Relaxed structures from a DFT study of the etch step (*Si)2(*SiH)SiF + HF(g) + H2O(g) → (*Si)2SiF2 + *SiH2 + H2O(g) (HF breaking the Si-Si dimer bond, with H2O as the proton's relay; doped with P; P in place of a subsurface Si, two bonds from the site) on Si(100)-(2×1), with one H on each dimer atom

They can include metastable forms, forms that only their symmetry keeps from distorting, and reference structures, such as a clean host or a free molecule. Many lattices were held, and may come from another functional. Learned potentials proposed many of the starting structures, and made any amorphous part.

A slab (2 F, 26 H, 1 O, 1 P and 55 Si atoms, net moment 1 μB), relaxed in r2SCAN+rVV10 with the first 32 atoms held:
85
Lattice="10.8715 0 0 0 10.8715 0 0 0 25" pbc="T T F"
H 0.806 0.806 6.005
H 6.239 0.804 6
H 1.912 1.912 6.005
H 7.35 1.914 6
H 3.524 3.524 6.005
H 8.957 3.522 6
H 4.63 4.63 6.005
H 10.068 4.632 6
H 0.804 6.239 6
H 6.242 6.242 6.005
H 7.348 7.348 6.005
H 1.914 7.35 6
H 3.522 8.957 6
H 8.959 8.959 6.005
H 4.632 10.068 6
H 10.066 10.066 6.005
Si 0 0 6.928
Si 5.436 0 6.928
Si 2.718 2.718 6.928
Si 8.154 2.718 6.928
Si 0 5.436 6.928
Si 5.436 5.436 6.928
Si 2.718 8.154 6.928
Si 8.154 8.154 6.928
Si 4.077 1.359 8.287
Si 9.513 1.359 8.287
Si 1.359 4.077 8.287
Si 6.795 4.077 8.287
Si 4.077 6.795 8.287
Si 9.513 6.795 8.287
Si 1.359 9.513 8.287
Si 6.795 9.513 8.287
Si 8.132 0.022 9.633
Si 5.471 2.696 9.643
Si 10.85 2.74 9.634
Si 8.174 5.401 9.64
Si 2.697 5.471 9.642
Si 0.021 8.132 9.634
Si 5.401 8.173 9.642
Si 2.739 10.852 9.634
Si 1.359 1.362 10.897
Si 4.075 4.075 10.904
Si 6.802 6.799 10.905
Si 9.512 9.514 10.893
Si 6.796 1.349 11.061
Si 9.515 4.074 11.058
Si 1.355 6.797 11.061
Si 4.074 9.517 11.058
Si 2.719 2.719 12.212
P 5.436 5.431 12.171
Si 8.156 8.161 12.209
Si 0.002 10.869 12.205
Si 8.152 2.717 12.435
Si 10.868 5.437 12.447
Si 2.72 8.154 12.438
Si 5.437 10.863 12.453
Si 6.701 4.165 13.64
Si 4.179 6.7 13.632
Si 9.585 1.281 13.691
Si 3.993 1.416 13.675
Si 1.418 3.999 13.681
Si 9.447 6.88 13.676
Si 6.871 9.437 13.69
Si 1.283 9.586 13.697
Si 3.228 4.911 14.843
Si 7.652 5.954 14.849
Si 2.207 0.506 14.903
Si 0.505 2.206 14.897
Si 4.915 3.211 14.851
Si 5.953 7.636 14.876
Si 10.364 8.662 14.905
Si 8.661 10.361 14.899
H 5.359 2.813 16.217
H 8.056 5.491 16.208
H 5.488 7.983 16.246
H 2.593 0.144 16.298
H 0.125 2.593 16.291
F 2.785 5.424 16.304
H 10.732 8.284 16.301
H 8.277 10.743 16.293
F 5.538 5.342 17.167
H 6.159 4.727 17.556
H 8.063 3.687 17.752
H 6.879 2.75 18.023
O 7.194 3.65 18.167

A slab (2 F, 26 H, 1 O, 1 P and 55 Si atoms, net moment 1 μB), relaxed in r2SCAN+rVV10 with the first 32 atoms held:
85
Lattice="10.8715 0 0 0 10.8715 0 0 0 25" pbc="T T F"
H 0.806 0.806 6.005
H 6.239 0.804 6
H 1.912 1.912 6.005
H 7.35 1.914 6
H 3.524 3.524 6.005
H 8.957 3.522 6
H 4.63 4.63 6.005
H 10.068 4.632 6
H 0.804 6.239 6
H 6.242 6.242 6.005
H 7.348 7.348 6.005
H 1.914 7.35 6
H 3.522 8.957 6
H 8.959 8.959 6.005
H 4.632 10.068 6
H 10.066 10.066 6.005
Si 0 0 6.928
Si 5.436 0 6.928
Si 2.718 2.718 6.928
Si 8.154 2.718 6.928
Si 0 5.436 6.928
Si 5.436 5.436 6.928
Si 2.718 8.154 6.928
Si 8.154 8.154 6.928
Si 4.077 1.359 8.287
Si 9.513 1.359 8.287
Si 1.359 4.077 8.287
Si 6.795 4.077 8.287
Si 4.077 6.795 8.287
Si 9.513 6.795 8.287
Si 1.359 9.513 8.287
Si 6.795 9.513 8.287
Si 8.134 0.016 9.635
Si 5.47 2.694 9.641
Si 10.853 2.739 9.635
Si 8.177 5.401 9.64
Si 2.693 5.47 9.643
Si 0.022 8.128 9.637
Si 5.401 8.178 9.638
Si 2.735 10.862 9.633
Si 1.36 1.368 10.909
Si 4.064 4.064 10.901
Si 6.802 6.802 10.899
Si 9.515 9.508 10.901
Si 4.074 9.529 11.045
Si 6.798 1.348 11.06
Si 9.521 4.076 11.057
Si 1.348 6.79 11.069
P 5.435 5.427 12.143
Si 2.724 2.716 12.241
Si 8.164 8.146 12.222
Si 0.006 10.866 12.211
Si 8.161 2.713 12.428
Si 2.722 8.169 12.415
Si 0.007 5.408 12.469
Si 5.436 10.867 12.452
Si 6.668 4.139 13.605
Si 4.181 6.71 13.576
Si 9.591 1.281 13.693
Si 4.002 1.407 13.701
Si 1.437 3.985 13.726
Si 9.477 6.877 13.695
Si 6.893 9.46 13.684
Si 1.29 9.578 13.697
Si 4.797 3.318 14.768
Si 7.621 5.949 14.776
Si 5.943 7.648 14.808
Si 2.209 0.492 14.912
Si 0.506 2.189 14.917
Si 10.381 8.663 14.923
Si 8.681 10.363 14.907
Si 2.984 5.249 14.963
F 1.85 6.408 15.375
H 5.448 2.84 16.09
H 7.899 5.502 16.2
H 5.484 7.913 16.21
H 2.592 0.11 16.305
H 0.12 2.557 16.312
H 10.732 8.301 16.324
H 8.287 10.735 16.299
F 3.434 5.278 16.638
H 5.695 3.923 16.927
H 6.388 5.36 17.015
H 4.737 5.164 17.135
O 5.676 4.815 17.433

A slab (2 F, 26 H, 1 O, 1 P and 55 Si atoms, net moment 1 μB), relaxed in r2SCAN+rVV10 with the first 32 atoms held:
85
Lattice="10.8715 0 0 0 10.8715 0 0 0 25" pbc="T T F"
H 0.806 0.806 6.005
H 6.239 0.804 6
H 1.912 1.912 6.005
H 7.35 1.914 6
H 3.524 3.524 6.005
H 8.957 3.522 6
H 4.63 4.63 6.005
H 10.068 4.632 6
H 0.804 6.239 6
H 6.242 6.242 6.005
H 7.348 7.348 6.005
H 1.914 7.35 6
H 3.522 8.957 6
H 8.959 8.959 6.005
H 4.632 10.068 6
H 10.066 10.066 6.005
Si 0 0 6.928
Si 5.436 0 6.928
Si 2.718 2.718 6.928
Si 8.154 2.718 6.928
Si 0 5.436 6.928
Si 5.436 5.436 6.928
Si 2.718 8.154 6.928
Si 8.154 8.154 6.928
Si 4.077 1.359 8.287
Si 9.513 1.359 8.287
Si 1.359 4.077 8.287
Si 6.795 4.077 8.287
Si 4.077 6.795 8.287
Si 9.513 6.795 8.287
Si 1.359 9.513 8.287
Si 6.795 9.513 8.287
Si 8.133 0.02 9.634
Si 5.473 2.693 9.643
Si 10.87 2.733 9.634
Si 8.163 5.405 9.637
Si 2.693 5.474 9.643
Si 0.017 8.135 9.634
Si 5.405 8.16 9.64
Si 2.732 10.868 9.632
Si 1.388 1.385 10.938
Si 4.071 4.072 10.898
Si 6.784 6.778 10.934
Si 9.51 9.514 10.899
Si 9.522 4.076 11.017
Si 4.072 9.521 11.017
Si 6.798 1.348 11.066
Si 1.349 6.801 11.065
Si 0.005 0.007 12.205
P 5.411 5.393 12.209
Si 8.15 8.153 12.215
Si 2.762 2.751 12.273
Si 8.187 2.728 12.403
Si 10.832 5.439 12.426
Si 2.714 8.194 12.406
Si 5.42 10.84 12.425
Si 6.751 4.157 13.635
Si 4.187 6.764 13.603
Si 9.585 1.286 13.684
Si 4.019 1.385 13.698
Si 1.356 3.991 13.676
Si 9.435 6.88 13.692
Si 6.866 9.443 13.68
Si 1.276 9.593 13.697
Si 2.207 0.5 14.917
Si 0.492 2.191 14.923
Si 2.664 5.498 14.859
Si 7.646 5.946 14.88
Si 5.961 7.645 14.878
Si 10.352 8.674 14.906
Si 8.655 10.368 14.887
Si 5.565 2.613 14.952
H 6.653 1.66 15.32
F 1.705 6.621 15.498
H 5.036 3.166 16.217
F 3.327 4.838 16.172
H 8.005 5.475 16.243
H 5.463 7.994 16.236
H 2.583 0.12 16.31
H 0.117 2.59 16.311
H 10.685 8.332 16.316
H 8.279 10.738 16.282
H 4.803 5.211 17.435
O 5.673 5.457 17.772
H 5.562 5.506 18.726

A slab (2 F, 26 H, 1 O, 1 P and 55 Si atoms, net moment 1 μB), relaxed in r2SCAN+rVV10 with the first 32 atoms held:
85
Lattice="10.8715 0 0 0 10.8715 0 0 0 25" pbc="T T F"
H 0.806 0.806 6.005
H 6.239 0.804 6
H 1.912 1.912 6.005
H 7.35 1.914 6
H 3.524 3.524 6.005
H 8.957 3.522 6
H 4.63 4.63 6.005
H 10.068 4.632 6
H 0.804 6.239 6
H 6.242 6.242 6.005
H 7.348 7.348 6.005
H 1.914 7.35 6
H 3.522 8.957 6
H 8.959 8.959 6.005
H 4.632 10.068 6
H 10.066 10.066 6.005
Si 0 0 6.928
Si 5.436 0 6.928
Si 2.718 2.718 6.928
Si 8.154 2.718 6.928
Si 0 5.436 6.928
Si 5.436 5.436 6.928
Si 2.718 8.154 6.928
Si 8.154 8.154 6.928
Si 4.077 1.359 8.287
Si 9.513 1.359 8.287
Si 1.359 4.077 8.287
Si 6.795 4.077 8.287
Si 4.077 6.795 8.287
Si 9.513 6.795 8.287
Si 1.359 9.513 8.287
Si 6.795 9.513 8.287
Si 8.131 0.019 9.633
Si 5.47 2.692 9.642
Si 10.856 2.738 9.636
Si 8.181 5.4 9.638
Si 2.693 5.468 9.641
Si 0.018 8.131 9.633
Si 5.401 8.18 9.64
Si 2.737 10.859 9.636
Si 1.364 1.367 10.912
Si 4.065 4.065 10.902
Si 6.808 6.805 10.89
Si 9.509 9.51 10.896
Si 6.795 1.346 11.062
Si 9.523 4.072 11.059
Si 1.346 6.792 11.058
Si 4.076 9.529 11.057
P 5.442 5.43 12.131
Si 2.727 2.718 12.247
Si 8.157 8.154 12.218
Si 10.869 10.87 12.203
Si 8.162 2.709 12.427
Si 2.707 8.165 12.416
Si 5.432 0.001 12.466
Si 10.869 5.431 12.462
Si 6.698 4.167 13.594
Si 4.178 6.707 13.569
Si 9.592 1.282 13.695
Si 3.997 1.413 13.725
Si 1.407 3.99 13.72
Si 9.445 6.873 13.695
Si 6.878 9.446 13.692
Si 1.283 9.591 13.688
Si 3.259 4.924 14.79
Si 7.627 5.935 14.837
Si 5.94 7.628 14.831
Si 2.203 0.484 14.934
Si 0.501 2.186 14.936
Si 4.946 3.233 14.855
Si 10.369 8.664 14.903
Si 8.668 10.365 14.907
H 5.451 2.98 16.234
H 7.921 5.457 16.22
H 5.449 7.934 16.206
H 2.575 0.047 16.306
H 0.087 2.568 16.314
F 2.932 5.53 16.282
H 10.749 8.283 16.296
H 8.284 10.738 16.301
F 2.83 2.562 17.213
H 3.187 3.215 17.824
H 3.506 5.126 17.999
O 3.742 4.435 18.638
H 3.246 4.632 19.438

A slab (2 F, 26 H, 1 O, 1 P and 55 Si atoms, net moment 1 μB), relaxed in r2SCAN+rVV10 with the first 32 atoms held:
85
Lattice="10.8715 0 0 0 10.8715 0 0 0 25" pbc="T T F"
H 0.806 0.806 6.005
H 6.239 0.804 6
H 1.912 1.912 6.005
H 7.35 1.914 6
H 3.524 3.524 6.005
H 8.957 3.522 6
H 4.63 4.63 6.005
H 10.068 4.632 6
H 0.804 6.239 6
H 6.242 6.242 6.005
H 7.348 7.348 6.005
H 1.914 7.35 6
H 3.522 8.957 6
H 8.959 8.959 6.005
H 4.632 10.068 6
H 10.066 10.066 6.005
Si 0 0 6.928
Si 5.436 0 6.928
Si 2.718 2.718 6.928
Si 8.154 2.718 6.928
Si 0 5.436 6.928
Si 5.436 5.436 6.928
Si 2.718 8.154 6.928
Si 8.154 8.154 6.928
Si 4.077 1.359 8.287
Si 9.513 1.359 8.287
Si 1.359 4.077 8.287
Si 6.795 4.077 8.287
Si 4.077 6.795 8.287
Si 9.513 6.795 8.287
Si 1.359 9.513 8.287
Si 6.795 9.513 8.287
Si 8.131 0.018 9.634
Si 5.469 2.692 9.642
Si 10.857 2.738 9.636
Si 8.181 5.4 9.638
Si 2.693 5.468 9.641
Si 0.017 8.131 9.634
Si 5.4 8.18 9.64
Si 2.737 10.859 9.636
Si 1.364 1.367 10.912
Si 4.064 4.064 10.902
Si 6.809 6.805 10.889
Si 9.509 9.51 10.897
Si 6.794 1.346 11.062
Si 9.523 4.072 11.058
Si 1.346 6.792 11.059
Si 4.075 9.529 11.057
P 5.441 5.431 12.129
Si 2.725 2.719 12.249
Si 8.156 8.154 12.218
Si 10.869 10.87 12.203
Si 8.162 2.708 12.425
Si 2.706 8.165 12.416
Si 5.431 0.001 12.467
Si 10.869 5.43 12.463
Si 6.698 4.167 13.589
Si 4.176 6.705 13.568
Si 9.592 1.282 13.695
Si 3.994 1.411 13.727
Si 1.405 3.989 13.724
Si 9.446 6.874 13.695
Si 6.877 9.445 13.693
Si 1.283 9.59 13.688
Si 4.946 3.235 14.85
Si 3.256 4.926 14.793
Si 7.626 5.935 14.832
Si 5.938 7.626 14.83
Si 2.2 0.484 14.936
Si 0.498 2.185 14.94
Si 10.368 8.665 14.905
Si 8.667 10.365 14.906
H 5.461 2.984 16.227
H 7.925 5.452 16.215
H 5.448 7.929 16.208
H 2.573 0.046 16.308
H 0.08 2.567 16.316
F 2.937 5.539 16.282
H 10.746 8.284 16.298
H 8.284 10.739 16.3
F 2.823 2.592 17.133
H 3.176 3.22 17.778
H 3.573 5.101 17.998
O 3.722 4.394 18.645
H 4.676 4.35 18.769

A slab (2 F, 26 H, 1 O, 1 P and 55 Si atoms, net moment 1 μB), relaxed in r2SCAN+rVV10 with the first 32 atoms held:
85
Lattice="10.8715 0 0 0 10.8715 0 0 0 25" pbc="T T F"
H 0.806 0.806 6.005
H 6.239 0.804 6
H 1.912 1.912 6.005
H 7.35 1.914 6
H 3.524 3.524 6.005
H 8.957 3.522 6
H 4.63 4.63 6.005
H 10.068 4.632 6
H 0.804 6.239 6
H 6.242 6.242 6.005
H 7.348 7.348 6.005
H 1.914 7.35 6
H 3.522 8.957 6
H 8.959 8.959 6.005
H 4.632 10.068 6
H 10.066 10.066 6.005
Si 0 0 6.928
Si 5.436 0 6.928
Si 2.718 2.718 6.928
Si 8.154 2.718 6.928
Si 0 5.436 6.928
Si 5.436 5.436 6.928
Si 2.718 8.154 6.928
Si 8.154 8.154 6.928
Si 4.077 1.359 8.287
Si 9.513 1.359 8.287
Si 1.359 4.077 8.287
Si 6.795 4.077 8.287
Si 4.077 6.795 8.287
Si 9.513 6.795 8.287
Si 1.359 9.513 8.287
Si 6.795 9.513 8.287
Si 8.129 0.019 9.632
Si 5.47 2.693 9.642
Si 10.858 2.738 9.635
Si 8.179 5.4 9.639
Si 2.693 5.468 9.641
Si 0.018 8.132 9.634
Si 5.4 8.181 9.639
Si 2.736 10.858 9.636
Si 1.366 1.368 10.912
Si 4.064 4.064 10.901
Si 6.806 6.806 10.891
Si 9.506 9.51 10.895
Si 6.794 1.345 11.062
Si 9.526 4.073 11.057
Si 1.347 6.791 11.058
Si 4.075 9.528 11.058
P 5.435 5.437 12.129
Si 10.864 0.001 12.198
Si 2.734 2.712 12.249
Si 8.158 8.152 12.219
Si 8.16 2.713 12.423
Si 2.709 8.162 12.417
Si 5.431 0.001 12.468
Si 0.002 5.429 12.463
Si 6.694 4.172 13.581
Si 4.166 6.697 13.582
Si 9.592 1.29 13.695
Si 4.006 1.412 13.736
Si 1.421 3.993 13.715
Si 9.447 6.871 13.696
Si 6.873 9.443 13.692
Si 1.278 9.591 13.676
Si 3.256 4.917 14.829
Si 7.631 5.927 14.836
Si 5.942 7.616 14.824
Si 2.198 0.483 14.921
Si 0.508 2.193 14.928
Si 4.958 3.237 14.855
Si 10.377 8.658 14.905
Si 8.677 10.358 14.889
H 5.506 2.998 16.216
H 7.927 5.446 16.216
H 5.456 7.92 16.209
H 2.523 0.03 16.299
H 0.119 2.572 16.316
F 2.92 5.478 16.304
H 10.751 8.291 16.302
H 8.3 10.734 16.294
O 5.371 0.053 16.639
H 6.331 0.114 16.739
H 5.162 9.99 16.759
H 4.369 1.163 17.358
F 3.762 1.815 17.682

A slab (2 F, 26 H, 1 O, 1 P and 55 Si atoms, net moment 1 μB), relaxed in r2SCAN+rVV10 with the first 32 atoms held:
85
Lattice="10.8715 0 0 0 10.8715 0 0 0 25" pbc="T T F"
H 0.806 0.806 6.005
H 6.239 0.804 6
H 1.912 1.912 6.005
H 7.35 1.914 6
H 3.524 3.524 6.005
H 8.957 3.522 6
H 4.63 4.63 6.005
H 10.068 4.632 6
H 0.804 6.239 6
H 6.242 6.242 6.005
H 7.348 7.348 6.005
H 1.914 7.35 6
H 3.522 8.957 6
H 8.959 8.959 6.005
H 4.632 10.068 6
H 10.066 10.066 6.005
Si 0 0 6.928
Si 5.436 0 6.928
Si 2.718 2.718 6.928
Si 8.154 2.718 6.928
Si 0 5.436 6.928
Si 5.436 5.436 6.928
Si 2.718 8.154 6.928
Si 8.154 8.154 6.928
Si 4.077 1.359 8.287
Si 9.513 1.359 8.287
Si 1.359 4.077 8.287
Si 6.795 4.077 8.287
Si 4.077 6.795 8.287
Si 9.513 6.795 8.287
Si 1.359 9.513 8.287
Si 6.795 9.513 8.287
Si 8.131 0.019 9.632
Si 5.469 2.692 9.64
Si 10.856 2.738 9.636
Si 8.18 5.401 9.639
Si 2.693 5.469 9.64
Si 0.018 8.131 9.632
Si 5.401 8.18 9.64
Si 2.738 10.858 9.636
Si 1.366 1.369 10.91
Si 4.067 4.067 10.899
Si 6.806 6.804 10.893
Si 9.507 9.508 10.893
Si 6.794 1.346 11.059
Si 9.524 4.074 11.059
Si 1.347 6.793 11.058
Si 4.076 9.528 11.058
P 5.439 5.432 12.134
Si 2.728 2.723 12.244
Si 8.157 8.154 12.218
Si 10.869 10.868 12.194
Si 8.156 2.714 12.422
Si 2.714 8.158 12.416
Si 5.434 0 12.466
Si 0 5.432 12.463
Si 6.694 4.168 13.595
Si 4.174 6.696 13.58
Si 9.583 1.278 13.679
Si 4.009 1.427 13.72
Si 1.424 4.005 13.719
Si 9.444 6.871 13.695
Si 6.874 9.441 13.695
Si 1.282 9.584 13.678
Si 3.256 4.933 14.843
Si 7.626 5.935 14.837
Si 5.935 7.625 14.837
Si 2.201 0.491 14.9
Si 0.496 2.191 14.898
Si 4.95 3.241 14.87
Si 10.369 8.665 14.9
Si 8.667 10.365 14.9
H 5.482 2.953 16.229
H 7.931 5.453 16.216
H 5.448 7.932 16.212
H 2.567 0.056 16.283
H 0.07 2.567 16.282
F 2.912 5.554 16.29
H 10.753 8.294 16.295
H 8.295 10.749 16.296
F 2.884 2.774 17.104
H 2.322 2.266 17.697
H 1.502 0.458 18.253
H 0.46 1.576 18.251
O 1.347 1.359 18.562
